Relaxed structures from a DFT study of a neutral Ge atom on Si's site in H-covered Si(001)-2×1

They can include metastable forms and reference structures, such as a clean host or a free molecule. Learned potentials proposed many of the starting structures, and made any amorphous part.

A slab (GeH48Si223), relaxed in r2SCAN+rVV10 with the first 64 atoms held:
272
Lattice="15.3748 0 0 0 15.3748 0 0 0 32.5" pbc="T T F"
H 1.133 1.922 6
H 2.711 1.922 6
H 4.977 1.922 6
H 6.554 1.922 6
H 8.82 1.922 6
H 10.398 1.922 6
H 12.664 1.922 6
H 14.242 1.922 6
H 1.133 5.766 6
H 2.711 5.766 6
H 4.977 5.766 6
H 6.554 5.766 6
H 8.82 5.766 6
H 10.398 5.766 6
H 12.664 5.766 6
H 14.242 5.766 6
H 1.133 9.609 6
H 2.711 9.609 6
H 4.977 9.609 6
H 6.554 9.609 6
H 8.82 9.609 6
H 10.398 9.609 6
H 12.664 9.609 6
H 14.242 9.609 6
H 1.133 13.453 6
H 2.711 13.453 6
H 4.977 13.453 6
H 6.554 13.453 6
H 8.82 13.453 6
H 10.398 13.453 6
H 12.664 13.453 6
H 14.242 13.453 6
Si 0 1.922 6.968
Si 3.844 1.922 6.968
Si 7.687 1.922 6.968
Si 11.531 1.922 6.968
Si 0 5.766 6.968
Si 3.844 5.766 6.968
Si 7.687 5.766 6.968
Si 11.531 5.766 6.968
Si 0 9.609 6.968
Si 3.844 9.609 6.968
Si 7.687 9.609 6.968
Si 11.531 9.609 6.968
Si 0 13.453 6.968
Si 3.844 13.453 6.968
Si 7.687 13.453 6.968
Si 11.531 13.453 6.968
Si 0 0 8.327
Si 3.844 0 8.327
Si 7.687 0 8.327
Si 11.531 0 8.327
Si 0 3.844 8.327
Si 3.844 3.844 8.327
Si 7.687 3.844 8.327
Si 11.531 3.844 8.327
Si 0 7.687 8.327
Si 3.844 7.687 8.327
Si 7.687 7.687 8.327
Si 11.531 7.687 8.327
Si 0 11.531 8.327
Si 3.844 11.531 8.327
Si 7.687 11.531 8.327
Si 11.531 11.531 8.327
Si 1.921 -0.001 9.681
Si 5.766 0 9.688
Si 9.609 0 9.681
Si 13.453 -0.001 9.687
Si 1.922 3.844 9.681
Si 5.766 3.844 9.688
Si 9.609 3.844 9.681
Si 13.453 3.844 9.688
Si 1.922 7.688 9.681
Si 5.766 7.688 9.688
Si 9.609 7.688 9.681
Si 13.453 7.688 9.687
Si 1.921 11.532 9.681
Si 5.766 11.531 9.688
Si 9.609 11.531 9.681
Si 13.453 11.532 9.687
Si 1.921 1.921 11.035
Si 5.766 1.922 11.049
Si 9.609 1.922 11.037
Si 13.454 1.921 11.047
Si 1.922 5.766 11.037
Si 5.765 5.766 11.049
Si 9.61 5.766 11.037
Si 13.453 5.766 11.049
Si 1.921 9.61 11.035
Si 5.766 9.609 11.049
Si 9.609 9.61 11.037
Si 13.454 9.61 11.047
Si 1.922 13.453 11.037
Si 5.766 13.453 11.049
Si 9.609 13.453 11.038
Si 13.453 13.453 11.049
Si 0.007 1.921 12.402
Si 3.835 1.92 12.399
Si 7.695 1.922 12.403
Si 11.526 1.92 12.399
Si 0.007 5.765 12.402
Si 3.836 5.766 12.401
Si 7.695 5.765 12.401
Si 11.525 5.766 12.401
Si 0.007 9.61 12.402
Si 3.835 9.612 12.399
Si 7.695 9.609 12.402
Si 11.526 9.612 12.399
Si 0.007 13.453 12.402
Si 3.837 13.453 12.402
Si 7.694 13.453 12.403
Si 11.524 13.453 12.402
Si 0.011 0 13.762
Si 3.833 0 13.762
Si 7.698 0 13.762
Si 11.52 0 13.762
Si 0.011 3.843 13.761
Si 3.83 3.841 13.757
Si 7.699 3.844 13.761
Si 11.523 3.841 13.757
Si 0.011 7.688 13.761
Si 3.83 7.691 13.757
Si 7.699 7.687 13.761
Si 11.523 7.691 13.757
Si 0.011 11.531 13.762
Si 3.833 11.531 13.762
Si 7.698 11.531 13.762
Si 11.52 11.531 13.762
Si 1.922 0 15.144
Si 5.766 0 15.098
Si 9.609 0 15.144
Si 13.453 0 15.098
Si 1.922 3.843 15.144
Si 5.761 3.84 15.092
Si 9.614 3.84 15.138
Si 13.454 3.843 15.097
Si 1.922 7.688 15.144
Si 5.761 7.691 15.092
Si 9.614 7.691 15.138
Si 13.454 7.688 15.097
Si 1.922 11.531 15.144
Si 5.766 11.531 15.098
Si 9.609 11.531 15.144
Si 13.453 11.531 15.098
Si 5.765 1.922 16.449
Si 13.453 1.922 16.448
Si 5.738 5.766 16.428
Si 13.457 5.766 16.447
Si 5.765 9.609 16.449
Si 13.453 9.609 16.448
Si 5.766 13.453 16.448
Si 13.453 13.453 16.448
Si 1.922 1.922 16.513
Si 9.61 1.922 16.514
Si 1.918 5.766 16.513
Si 9.636 5.766 16.494
Si 1.922 9.609 16.513
Si 9.61 9.609 16.514
Si 1.922 13.453 16.513
Si 9.609 13.453 16.513
Si 3.878 1.921 17.84
Si 7.653 1.915 17.841
Si 11.566 1.921 17.84
Si 15.341 1.922 17.84
Si 3.871 5.766 17.84
Ge 7.652 5.766 17.84
Si 11.572 5.766 17.84
Si 15.341 5.766 17.84
Si 3.878 9.61 17.84
Si 7.653 9.616 17.841
Si 11.566 9.61 17.839
Si 15.341 9.61 17.84
Si 3.878 13.453 17.84
Si 7.653 13.453 17.841
Si 11.566 13.453 17.84
Si 15.341 13.453 17.84
Si 3.893 0 19.2
Si 11.58 0 19.199
Si 15.326 0 19.199
Si 3.894 3.843 19.199
Si 7.639 3.817 19.22
Si 11.58 3.843 19.199
Si 15.327 3.843 19.199
Si 3.894 7.688 19.199
Si 7.639 7.715 19.22
Si 11.58 7.688 19.199
Si 15.327 7.688 19.2
Si 3.893 11.531 19.2
Si 7.639 11.535 19.201
Si 11.58 11.531 19.199
Si 15.326 11.531 19.199
Si 7.638 15.371 19.201
Si 1.922 0 20.458
Si 9.61 0 20.458
Si 1.923 3.843 20.457
Si 9.614 3.839 20.464
Si 1.923 7.688 20.457
Si 9.614 7.693 20.464
Si 1.922 11.531 20.457
Si 9.61 11.532 20.458
Si 5.765 0 20.658
Si 13.453 0 20.656
Si 5.762 3.839 20.664
Si 13.453 3.843 20.656
Si 5.762 7.693 20.664
Si 13.453 7.688 20.656
Si 5.765 11.532 20.658
Si 13.453 11.531 20.656
Si 1.923 1.922 21.78
Si 9.614 1.918 21.785
Si 1.922 5.766 21.778
Si 9.609 5.766 21.779
Si 1.923 9.61 21.78
Si 9.614 9.613 21.785
Si 1.922 13.453 21.779
Si 9.61 13.453 21.78
Si 5.763 1.919 22.06
Si 13.453 1.922 22.054
Si 5.766 5.766 22.055
Si 13.453 5.766 22.052
Si 5.763 9.613 22.06
Si 13.453 9.61 22.054
Si 5.765 13.453 22.056
Si 13.452 13.453 22.053
Si 0.113 1.922 23.281
Si 3.729 1.92 23.287
Si 7.801 1.92 23.285
Si 11.421 1.92 23.288
Si 0.113 5.766 23.28
Si 3.73 5.766 23.282
Si 7.801 5.765 23.283
Si 11.418 5.766 23.281
Si 0.113 9.61 23.281
Si 3.729 9.612 23.287
Si 7.802 9.61 23.284
Si 11.421 9.612 23.288
Si 0.112 13.453 23.281
Si 3.729 13.453 23.284
Si 7.801 13.453 23.283
Si 11.419 13.453 23.283
Si 0.716 -0.001 24.503
Si 3.121 -0.001 24.506
Si 8.408 -0.001 24.505
Si 0.718 3.844 24.502
Si 3.124 3.844 24.503
Si 8.408 3.843 24.503
Si 10.813 3.844 24.503
Si 0.718 7.687 24.502
Si 3.123 7.687 24.503
Si 8.407 7.688 24.503
Si 10.813 7.687 24.503
Si 0.716 11.532 24.503
Si 3.121 11.533 24.506
Si 8.408 11.532 24.505
Si 10.814 11.533 24.507
Si 10.814 15.373 24.507
H 0.176 0 25.895
H 0.179 3.844 25.894
H 3.661 3.846 25.896
H 7.87 3.843 25.896
H 11.351 3.847 25.896
H 0.177 7.687 25.893
H 3.659 7.686 25.897
H 7.87 7.685 25.896
H 11.35 7.684 25.896
H 0.176 11.532 25.895
H 3.658 11.535 25.899
H 7.868 11.533 25.898
H 11.35 11.538 25.9
H 3.657 15.372 25.899
H 7.868 15.372 25.897
H 11.353 15.368 25.899

A slab (GeH48Si223), relaxed in r2SCAN+rVV10 with the first 64 atoms held:
272
Lattice="15.3748 0 0 0 15.3748 0 0 0 32.5" pbc="T T F"
H 1.133 1.922 6
H 2.711 1.922 6
H 4.977 1.922 6
H 6.554 1.922 6
H 8.82 1.922 6
H 10.398 1.922 6
H 12.664 1.922 6
H 14.242 1.922 6
H 1.133 5.766 6
H 2.711 5.766 6
H 4.977 5.766 6
H 6.554 5.766 6
H 8.82 5.766 6
H 10.398 5.766 6
H 12.664 5.766 6
H 14.242 5.766 6
H 1.133 9.609 6
H 2.711 9.609 6
H 4.977 9.609 6
H 6.554 9.609 6
H 8.82 9.609 6
H 10.398 9.609 6
H 12.664 9.609 6
H 14.242 9.609 6
H 1.133 13.453 6
H 2.711 13.453 6
H 4.977 13.453 6
H 6.554 13.453 6
H 8.82 13.453 6
H 10.398 13.453 6
H 12.664 13.453 6
H 14.242 13.453 6
Si 0 1.922 6.968
Si 3.844 1.922 6.968
Si 7.687 1.922 6.968
Si 11.531 1.922 6.968
Si 0 5.766 6.968
Si 3.844 5.766 6.968
Si 7.687 5.766 6.968
Si 11.531 5.766 6.968
Si 0 9.609 6.968
Si 3.844 9.609 6.968
Si 7.687 9.609 6.968
Si 11.531 9.609 6.968
Si 0 13.453 6.968
Si 3.844 13.453 6.968
Si 7.687 13.453 6.968
Si 11.531 13.453 6.968
Si 0 0 8.327
Si 3.844 0 8.327
Si 7.687 0 8.327
Si 11.531 0 8.327
Si 0 3.844 8.327
Si 3.844 3.844 8.327
Si 7.687 3.844 8.327
Si 11.531 3.844 8.327
Si 0 7.687 8.327
Si 3.844 7.687 8.327
Si 7.687 7.687 8.327
Si 11.531 7.687 8.327
Si 0 11.531 8.327
Si 3.844 11.531 8.327
Si 7.687 11.531 8.327
Si 11.531 11.531 8.327
Si 1.922 0 9.682
Si 5.765 0 9.688
Si 9.609 0 9.682
Si 13.453 0 9.688
Si 1.922 3.844 9.682
Si 5.764 3.841 9.686
Si 9.611 3.841 9.679
Si 13.453 3.844 9.688
Si 1.922 7.687 9.682
Si 5.766 7.687 9.688
Si 9.609 7.687 9.682
Si 13.453 7.687 9.688
Si 1.922 11.531 9.682
Si 5.764 11.534 9.686
Si 9.611 11.534 9.679
Si 13.453 11.531 9.688
Si 1.922 1.922 11.038
Si 5.765 1.921 11.05
Si 9.609 1.921 11.038
Si 13.453 1.922 11.05
Si 1.922 5.766 11.038
Si 5.762 5.762 11.045
Si 9.613 5.762 11.033
Si 1.922 9.609 11.038
Si 5.762 9.613 11.045
Si 9.613 9.613 11.033
Si 1.922 13.453 11.038
Si 5.765 13.454 11.05
Si 9.609 13.454 11.038
Si 13.453 13.453 11.05
Si 13.453 5.766 11.05
Si 13.453 9.609 11.05
Si 0.007 1.922 12.403
Si 3.836 1.922 12.403
Si 7.694 1.918 12.403
Si 11.524 1.922 12.403
Si 7.695 5.739 12.385
Si 0.007 5.765 12.403
Si 3.837 5.765 12.404
Si 11.524 5.765 12.404
Si 0.007 9.609 12.403
Si 3.837 9.61 12.404
Si 7.694 9.636 12.385
Si 11.524 9.61 12.404
Si 0.007 13.453 12.403
Si 3.836 13.453 12.403
Si 7.694 13.457 12.403
Si 11.524 13.453 12.403
Si 0.011 0 13.762
Si 3.833 0 13.763
Si 7.698 0 13.764
Si 11.52 0 13.763
Si 0.011 3.843 13.762
Si 3.832 3.843 13.763
Si 7.699 3.837 13.763
Si 11.521 3.843 13.763
Si 0.011 7.687 13.763
Si 3.826 7.688 13.763
Ge 7.699 7.687 13.765
Si 11.527 7.688 13.764
Si 0.011 11.531 13.763
Si 3.832 11.532 13.763
Si 7.699 11.538 13.763
Si 11.521 11.532 13.763
Si 1.922 0 15.145
Si 5.765 0 15.099
Si 9.61 0 15.146
Si 13.453 0 15.099
Si 1.922 3.844 15.145
Si 5.765 3.844 15.099
Si 9.61 3.844 15.145
Si 13.454 3.844 15.099
Si 1.918 7.687 15.146
Si 5.738 7.688 15.12
Si 13.457 7.687 15.1
Si 1.921 11.531 15.145
Si 5.765 11.531 15.099
Si 9.61 11.531 15.145
Si 13.453 11.531 15.099
Si 9.637 7.688 15.166
Si 5.765 1.922 16.449
Si 13.453 1.922 16.449
Si 13.454 5.765 16.45
Si 5.765 13.453 16.449
Si 13.453 13.453 16.449
Si 1.922 1.922 16.514
Si 9.61 1.922 16.514
Si 1.922 5.765 16.515
Si 5.761 5.762 16.456
Si 9.614 5.762 16.521
Si 1.921 9.61 16.515
Si 5.761 9.613 16.456
Si 9.614 9.613 16.521
Si 13.454 9.61 16.45
Si 1.922 13.453 16.514
Si 9.61 13.453 16.514
Si 3.878 1.922 17.841
Si 7.653 1.922 17.841
Si 11.566 1.922 17.842
Si 15.341 1.922 17.841
Si 3.875 5.762 17.846
Si 7.653 5.766 17.841
Si 11.569 5.762 17.846
Si 15.341 5.765 17.842
Si 3.875 9.612 17.846
Si 7.653 9.609 17.841
Si 11.569 9.612 17.846
Si 15.341 9.61 17.842
Si 3.878 13.453 17.841
Si 7.653 13.453 17.841
Si 11.566 13.453 17.841
Si 15.34 13.453 17.841
Si 3.892 0 19.201
Si 7.639 0 19.2
Si 11.58 0 19.201
Si 15.326 0 19.201
Si 3.891 3.841 19.204
Si 7.639 3.844 19.201
Si 11.583 3.841 19.204
Si 15.326 3.843 19.202
Si 3.892 7.687 19.202
Si 7.639 7.688 19.201
Si 11.581 7.688 19.202
Si 15.326 7.687 19.201
Si 3.891 11.534 19.204
Si 7.639 11.531 19.2
Si 11.582 11.534 19.204
Si 15.326 11.532 19.202
Si 1.922 0 20.459
Si 9.609 0 20.458
Si 1.921 3.842 20.461
Si 9.61 3.843 20.459
Si 1.922 7.687 20.459
Si 9.61 7.688 20.459
Si 1.92 11.533 20.461
Si 9.609 11.532 20.459
Si 5.766 0 20.657
Si 13.453 0 20.658
Si 5.766 3.844 20.658
Si 13.455 3.842 20.661
Si 5.765 7.688 20.658
Si 13.454 7.688 20.659
Si 5.766 11.532 20.658
Si 13.455 11.533 20.661
Si 1.921 1.921 21.782
Si 9.609 1.922 21.78
Si 1.922 5.765 21.781
Si 9.61 5.766 21.78
Si 1.922 9.61 21.781
Si 9.61 9.61 21.78
Si 1.921 13.454 21.782
Si 9.609 13.454 21.78
Si 5.766 1.922 22.054
Si 13.454 1.921 22.057
Si 5.766 5.766 22.054
Si 13.454 5.766 22.056
Si 5.766 9.609 22.054
Si 13.454 9.61 22.056
Si 5.766 13.453 22.054
Si 13.454 13.454 22.057
Si 0.114 1.921 23.286
Si 3.731 1.922 23.283
Si 7.801 1.921 23.283
Si 11.418 1.921 23.283
Si 0.114 5.766 23.284
Si 3.731 5.766 23.283
Si 7.801 5.765 23.282
Si 11.418 5.766 23.283
Si 0.114 9.61 23.284
Si 3.731 9.609 23.283
Si 7.801 9.609 23.282
Si 11.418 9.61 23.283
Si 0.114 13.454 23.286
Si 3.731 13.453 23.283
Si 7.801 13.453 23.283
Si 11.418 13.453 23.283
Si 0.721 0 24.508
Si 3.126 0 24.505
Si 8.406 0 24.504
Si 10.812 0 24.504
Si 0.72 3.844 24.505
Si 3.125 3.844 24.504
Si 8.407 3.844 24.503
Si 10.812 3.844 24.503
Si 0.72 7.688 24.504
Si 3.125 7.688 24.504
Si 8.406 7.687 24.503
Si 10.812 7.688 24.503
Si 0.72 11.531 24.505
Si 3.126 11.531 24.504
Si 8.406 11.531 24.503
Si 10.812 11.531 24.504
H 0.184 0.001 25.901
H 3.665 0 25.897
H 7.866 -0.001 25.896
H 11.351 0 25.896
H 0.183 3.843 25.898
H 3.664 3.844 25.896
H 7.869 3.843 25.896
H 11.35 3.844 25.896
H 0.181 7.688 25.897
H 3.662 7.688 25.897
H 7.868 7.686 25.896
H 11.349 7.687 25.896
H 0.184 11.531 25.898
H 3.663 11.532 25.897
H 7.867 11.53 25.896
H 11.349 11.531 25.897
